Relaxed structures: Fm-3m Ir2P(100) on Fm-3m Fe3Si(100)

1 cell of Ir2P(100) on 1 of Fe3Si(100), with [01-1] along [011]; the film is strained by +1.4% and +1.4% in the plane and −0.3% along its normal. The learned potential PET-MAD placed the film on the substrate, for up to three pairs of terminations. DFT then relaxed up to 6 Å on each side of the interface, with the rest of the substrate held and the rest of the film rigid, and the same atoms of each slab alone.

The interface (15 Fe, 10 Ir, 5 P and 5 Si atoms), relaxed in r2SCAN+rVV10:
35
Lattice="3.9658 0 0 0 3.9658 0 0 0 40.32" pbc="T T F"
Si 0 0 6.914
Fe 1.983 1.983 6.914
Fe 1.983 0 8.316
Fe 0 1.983 8.316
Fe 0 0 9.718
Si 1.983 1.983 9.718
Fe 1.983 0 11.121
Fe 0 1.983 11.121
Si 0 0 12.523
Fe 1.983 1.983 12.523
Fe 1.983 0 13.925
Fe 0 1.983 13.925
Fe 0 0 15.32
Si 1.983 1.983 15.302
Fe 1.983 0 16.701
Fe 0 1.983 16.71
Si 0 0 18.072
Fe 1.983 1.983 18.125
Fe 1.983 0.001 19.534
Fe 0 1.983 19.617
Ir 0 0.001 21.224
Ir 1.983 1.983 21.177
P 1.982 0.002 22.645
Ir 1.982 1.985 23.949
Ir 3.965 0.002 23.956
P 3.965 1.985 25.345
Ir 3.965 0.003 26.692
Ir 1.982 1.986 26.692
P 1.982 0.003 28.071
Ir 0.001 0.002 29.436
Ir 1.984 1.985 29.437
P 3.965 1.986 30.802
Ir 3.965 0.002 32.189
Ir 1.982 1.985 32.19
P 1.981 0.001 33.402

The strained slab of Fm-3m Ir2P(100) alone (10 Ir and 5 P atoms), relaxed in r2SCAN+rVV10:
15
Lattice="3.9658 0 0 0 3.9658 0 0 0 25.6" pbc="T T F"
Ir 0.006 0.006 6.741
Ir 2.005 1.988 6.741
P 1.987 0.005 8.006
Ir 0.002 0.005 9.41
Ir 1.984 1.988 9.41
P 3.965 1.988 10.798
Ir 3.964 0.005 12.14
Ir 1.981 1.988 12.14
P 1.981 0.005 13.519
Ir 0 0.004 14.883
Ir 1.983 1.986 14.884
P 3.965 1.988 16.249
Ir 3.965 0.003 17.636
Ir 1.982 1.986 17.637
P 1.98 0.003 18.849
